Relaxed structures: F-43m InAs(100) on P63cm YInO3(10-10)

4 cells of InAs(100) on 1 of YInO3(10-10), with [010] along [1-210]; the film is strained by +3.1% and +0.7% in the plane and −2.3% along its normal. The learned potential PET-MAD placed the film on the substrate, for up to three pairs of terminations. DFT then relaxed up to 6 Å on each side of the interface, with the rest of the substrate held and the rest of the film rigid, and the same atoms of each slab alone.

The strained slab of F-43m InAs(100) alone (32 As and 32 In atoms), relaxed in r2SCAN+rVV10:
64
Lattice="6.2753 0 0 0 12.2627 0 0 0 34.56" pbc="T T F"
In 0.893 0.825 6.583
In 0.893 6.957 6.583
As 5.399 2.57 6.746
As 2.662 5.211 6.746
As 5.399 8.701 6.746
As 2.662 11.342 6.746
In 4.03 0.825 8.326
In 0.893 3.89 8.346
In 4.03 6.957 8.326
In 0.893 10.022 8.346
As 2.464 2.354 9.842
As 5.598 5.429 9.842
As 2.464 8.485 9.842
As 5.598 11.56 9.842
In 0.893 0.826 11.324
In 4.031 3.892 11.324
In 0.893 6.958 11.324
In 4.031 10.023 11.324
As 5.6 2.359 12.812
As 2.462 5.425 12.812
As 5.6 8.491 12.812
As 2.462 11.556 12.812
In 4.031 0.826 14.299
In 0.893 3.892 14.299
In 4.031 6.958 14.299
In 0.893 10.023 14.299
As 2.462 2.359 15.787
As 5.6 5.425 15.787
As 2.462 8.491 15.787
As 5.6 11.556 15.787
In 0.893 0.826 17.274
In 4.031 3.892 17.274
In 0.893 6.958 17.274
In 4.031 10.023 17.274
As 5.6 2.359 18.762
As 2.462 5.425 18.762
As 5.6 8.491 18.762
As 2.462 11.556 18.762
In 4.031 0.826 20.25
In 0.893 3.892 20.25
In 4.031 6.958 20.25
In 0.893 10.023 20.25
As 2.462 2.359 21.737
As 5.6 5.425 21.737
As 2.462 8.491 21.737
As 5.6 11.556 21.737
In 0.893 0.826 23.225
In 4.031 3.892 23.225
In 0.893 6.958 23.225
In 4.031 10.023 23.225
As 5.601 2.365 24.703
As 2.462 5.419 24.703
As 5.601 8.497 24.703
As 2.462 11.551 24.703
In 4.027 0.832 26.197
In 0.892 3.895 26.217
In 4.027 6.963 26.197
In 0.892 10.027 26.217
As 2.257 2.148 27.783
As 5.81 5.654 27.779
As 2.257 8.28 27.783
As 5.81 11.785 27.779
In 4.032 3.903 27.875
In 4.032 10.035 27.875

The interface (32 As, 56 In, 72 O and 24 Y atoms), relaxed in r2SCAN+rVV10:
184
Lattice="6.2753 0 0 0 12.2627 0 0 0 57.6" pbc="T T F"
O 2.921 3.334 7.046
O 5.228 4.878 6.974
O 3.358 9.468 7.043
O 1.048 11.01 6.973
O 4.954 0.848 7.234
In 4.972 2.863 7.192
O 1.327 6.981 7.232
In 1.307 8.996 7.193
Y 3.131 5.629 7.288
Y 3.145 11.763 7.288
O 2.01 0.744 8.729
O 4.266 6.876 8.726
In 2.024 2.843 8.847
Y 6.27 5.746 8.835
In 4.252 8.974 8.845
Y 0.005 11.876 8.835
O 6.24 3.187 8.908
O 0.037 9.319 8.909
O 2.148 4.976 9.109
O 4.128 11.107 9.109
Y 3.141 0.08 10.741
O 5.41 0.811 10.711
O 3.102 2.491 10.676
In 5.206 2.884 10.72
O 5.061 4.984 10.689
Y 3.135 6.211 10.741
O 0.866 6.943 10.71
O 3.176 8.622 10.674
In 1.071 9.016 10.719
O 1.215 11.115 10.691
O 2.179 4.981 12.365
O 4.097 11.112 12.365
In 2.092 2.879 12.515
O 0 3.226 12.515
Y 0 5.758 12.515
In 4.184 9.011 12.515
O 0 9.357 12.515
Y 0 11.889 12.515
O 2 0.8 12.674
O 4.275 6.931 12.674
O 5.138 0.8 14.168
O 1.138 6.931 14.168
In 5.229 2.879 14.327
O 3.138 3.226 14.327
Y 3.138 5.758 14.327
In 1.046 9.011 14.327
O 3.138 9.357 14.327
Y 3.138 11.889 14.327
O 5.316 4.981 14.477
O 0.959 11.112 14.477
Y 0 0.061 16.138
O 2.275 0.8 16.138
O 0 2.484 16.138
In 2.092 2.879 16.138
O 1.918 4.981 16.138
Y 0 6.193 16.138
O 4 6.931 16.138
O 0 8.615 16.138
In 4.183 9.011 16.138
O 4.357 11.112 16.138
O 5.316 4.981 17.799
O 0.959 11.112 17.799
In 5.229 2.879 17.95
O 3.138 3.226 17.95
Y 3.138 5.758 17.95
In 1.046 9.011 17.95
O 3.138 9.357 17.95
Y 3.138 11.889 17.95
O 5.138 0.8 18.109
O 1.138 6.931 18.109
O 2 0.8 19.602
O 4.275 6.931 19.602
In 2.092 2.879 19.761
O 0 3.226 19.761
Y 0 5.758 19.761
In 4.184 9.011 19.761
O 0 9.357 19.761
Y 0 11.889 19.761
O 2.179 4.981 19.912
O 4.097 11.112 19.912
Y 3.138 0.061 21.573
O 5.413 0.8 21.573
O 3.138 2.484 21.573
In 5.23 2.879 21.573
O 5.056 4.981 21.573
Y 3.138 6.193 21.573
O 0.862 6.931 21.573
O 3.138 8.615 21.573
In 1.046 9.011 21.573
O 1.22 11.112 21.573
O 2.185 4.953 23.222
O 4.083 11.066 23.223
Y 0.003 5.745 23.334
Y 6.274 11.868 23.337
In 2.089 2.858 23.419
O 6.272 3.242 23.377
In 4.191 8.989 23.448
O 0.018 9.367 23.388
O 2.003 0.785 23.54
O 4.255 6.93 23.552
O 5.091 0.805 24.933
O 1.169 6.93 24.957
In 5.22 2.924 25.198
O 3.129 3.243 25.239
Y 3.093 5.721 25.174
In 1.101 9.037 25.196
Y 3.161 11.86 25.172
O 5.268 5.045 25.293
O 0.967 11.152 25.34
O 3.21 9.357 25.35
Y 6.251 0.228 26.777
O 0.139 2.433 26.773
Y 6.204 6.321 26.783
O 6.178 8.539 26.768
O 1.736 4.976 26.929
O 2.318 0.759 26.964
In 2.134 2.873 27.122
O 4.382 11.264 27.109
O 3.932 6.816 27.193
In 4.259 9.034 27.251
In 2.826 11.743 28.649
In 2.755 5.74 28.669
As 3.918 3.43 29.293
As 0.606 6.909 29.648
As 0.631 0.589 29.673
As 3.867 9.606 29.786
In 5.571 5.058 31.011
In 2.337 2.122 31.059
In 5.558 11.214 31.174
In 2.259 8.132 31.27
As 3.848 0.472 32.581
As 0.718 3.514 32.614
As 3.904 6.516 32.583
As 0.713 9.654 32.712
In 5.426 1.982 34.106
In 2.288 5.048 34.106
In 5.426 8.113 34.106
In 2.288 11.179 34.106
As 0.719 0.449 35.593
As 3.857 3.515 35.593
As 0.719 6.58 35.593
As 3.857 9.646 35.593
In 2.288 1.982 37.081
In 5.426 5.048 37.081
In 2.288 8.113 37.081
In 5.426 11.179 37.081
As 3.857 0.449 38.569
As 0.719 3.515 38.569
As 3.857 6.58 38.569
As 0.719 9.646 38.569
In 5.426 1.982 40.056
In 2.288 5.048 40.056
In 5.426 8.113 40.056
In 2.288 11.179 40.056
As 0.719 0.449 41.544
As 3.857 3.515 41.544
As 0.719 6.58 41.544
As 3.857 9.646 41.544
In 2.288 1.982 43.031
In 5.426 5.048 43.031
In 2.288 8.113 43.031
In 5.426 11.179 43.031
As 3.857 0.449 44.519
As 0.719 3.515 44.519
As 3.857 6.58 44.519
As 0.719 9.646 44.519
In 5.426 1.982 46.007
In 2.288 5.048 46.007
In 5.426 8.113 46.007
In 2.288 11.179 46.007
As 0.72 0.455 47.485
As 3.856 3.509 47.485
As 0.72 6.586 47.485
As 3.856 9.641 47.485
In 2.288 1.985 48.999
In 5.422 5.053 48.979
In 2.288 8.116 48.999
In 5.422 11.185 48.979
As 3.652 0.238 50.565
As 0.929 3.743 50.561
As 3.652 6.369 50.565
As 0.929 9.875 50.561
In 5.428 1.993 50.657
In 5.428 8.125 50.657

The interface (32 As, 56 In, 72 O and 24 Y atoms), relaxed in r2SCAN+rVV10:
184
Lattice="6.2753 0 0 0 12.2627 0 0 0 57.6" pbc="T T F"
O 1.78 0.902 6.977
O 6.059 3.372 7.032
O 4.501 7.035 6.975
O 0.222 9.507 7.031
In 1.829 2.915 7.186
O 2.108 4.929 7.202
In 4.45 9.046 7.185
O 4.168 11.06 7.2
Y 6.204 5.663 7.275
Y 0.073 11.796 7.275
Y 3.153 0.065 8.816
In 5.172 2.873 8.841
Y 3.123 6.197 8.816
In 1.104 9.005 8.839
O 5.403 0.773 8.861
O 3.108 2.478 8.888
O 0.874 6.904 8.86
O 3.17 8.61 8.885
O 5.02 5.004 8.965
O 1.257 11.135 8.965
O 2.168 4.977 10.533
O 4.108 11.108 10.534
In 2.075 2.879 10.704
O 6.245 3.198 10.669
Y 6.27 5.757 10.738
In 4.2 9.011 10.703
O 0.031 9.33 10.668
Y 0.006 11.888 10.738
O 2.009 0.809 10.867
O 4.267 6.94 10.865
O 5.138 0.8 12.347
O 1.138 6.931 12.347
In 5.229 2.879 12.506
O 3.138 3.226 12.506
Y 3.138 5.758 12.506
In 1.046 9.011 12.506
O 3.138 9.357 12.506
Y 3.138 11.889 12.506
O 5.316 4.981 12.656
O 0.959 11.112 12.656
Y 0 0.061 14.317
O 2.275 0.8 14.317
O 0 2.484 14.317
In 2.092 2.879 14.317
O 1.918 4.981 14.317
Y 0 6.193 14.317
O 4 6.931 14.317
O 0 8.615 14.317
In 4.183 9.011 14.317
O 4.357 11.112 14.317
O 5.316 4.981 15.978
O 0.959 11.112 15.978
In 5.229 2.879 16.129
O 3.138 3.226 16.129
Y 3.138 5.758 16.129
In 1.046 9.011 16.129
O 3.138 9.357 16.129
Y 3.138 11.889 16.129
O 5.138 0.8 16.288
O 1.138 6.931 16.288
O 2 0.8 17.781
O 4.275 6.931 17.781
In 2.092 2.879 17.94
O 0 3.226 17.94
Y 0 5.758 17.94
In 4.184 9.011 17.94
O 0 9.357 17.94
Y 0 11.889 17.94
O 2.179 4.981 18.091
O 4.097 11.112 18.091
Y 3.138 0.061 19.752
O 5.413 0.8 19.752
O 3.138 2.484 19.752
In 5.23 2.879 19.752
O 5.056 4.981 19.752
Y 3.138 6.193 19.752
O 0.862 6.931 19.752
O 3.138 8.615 19.752
In 1.046 9.011 19.752
O 1.22 11.112 19.752
O 2.179 4.981 21.413
O 4.097 11.112 21.413
In 2.092 2.879 21.563
O 0 3.226 21.563
Y 0 5.758 21.563
In 4.184 9.011 21.563
O 0 9.357 21.563
Y 0 11.889 21.563
O 2 0.8 21.722
O 4.275 6.931 21.722
O 5.157 0.839 23.212
O 1.128 6.953 23.215
Y 3.141 5.745 23.326
Y 3.137 11.884 23.325
In 5.24 2.901 23.436
O 3.135 3.201 23.368
In 1.033 9.03 23.406
O 3.13 9.325 23.36
O 5.328 4.98 23.542
O 0.967 11.124 23.526
O 1.887 4.984 25.087
O 4.409 11.104 25.055
Y 6.246 0.103 25.159
O 2.253 0.759 25.194
In 2.07 2.859 25.187
Y 0.053 6.24 25.168
O 4.068 6.858 25.161
O 6.259 8.651 25.227
In 4.161 8.967 25.189
O 6.229 2.533 25.34
O 3.261 3.401 26.756
Y 3.188 5.642 26.787
O 2.983 9.514 26.762
Y 3.186 11.733 26.782
O 1.403 7.008 26.949
O 0.856 11.236 26.941
O 5.041 0.704 27.141
In 0.984 9.107 27.103
In 5.179 2.935 27.244
O 5.462 5.176 27.176
In 0.32 0.231 28.65
In 0.371 6.24 28.666
As 5.485 8.553 29.287
As 2.518 5.064 29.65
As 2.506 11.38 29.675
As 5.561 2.379 29.786
In 3.829 6.923 31.001
In 0.791 9.858 31.06
In 3.853 0.773 31.161
In 0.872 3.853 31.283
As 5.497 5.471 32.583
As 2.412 8.465 32.612
As 5.556 11.511 32.578
As 2.421 2.323 32.712
In 0.842 0.802 34.105
In 3.98 3.867 34.105
In 0.842 6.933 34.105
In 3.98 9.999 34.105
As 5.549 2.335 35.593
As 2.411 5.4 35.593
As 5.549 8.466 35.593
As 2.411 11.532 35.593
In 3.98 0.802 37.08
In 0.842 3.867 37.08
In 3.98 6.933 37.08
In 0.842 9.999 37.08
As 2.411 2.335 38.568
As 5.549 5.4 38.568
As 2.411 8.466 38.568
As 5.549 11.532 38.568
In 0.842 0.802 40.056
In 3.98 3.867 40.056
In 0.842 6.933 40.056
In 3.98 9.999 40.056
As 5.549 2.335 41.543
As 2.411 5.4 41.543
As 5.549 8.466 41.543
As 2.411 11.532 41.543
In 3.98 0.802 43.031
In 0.842 3.867 43.031
In 3.98 6.933 43.031
In 0.842 9.999 43.031
As 2.411 2.335 44.518
As 5.549 5.4 44.518
As 2.411 8.466 44.518
As 5.549 11.532 44.518
In 0.842 0.802 46.006
In 3.98 3.867 46.006
In 0.842 6.933 46.006
In 3.98 9.999 46.006
As 5.55 2.341 47.484
As 2.411 5.395 47.484
As 5.55 8.472 47.484
As 2.411 11.526 47.484
In 3.976 0.807 48.978
In 0.842 3.87 48.998
In 3.976 6.939 48.978
In 0.842 10.002 48.998
As 2.206 2.124 50.564
As 5.759 5.629 50.56
As 2.206 8.255 50.564
As 5.759 11.76 50.56
In 3.982 3.879 50.656
In 3.982 10.01 50.656
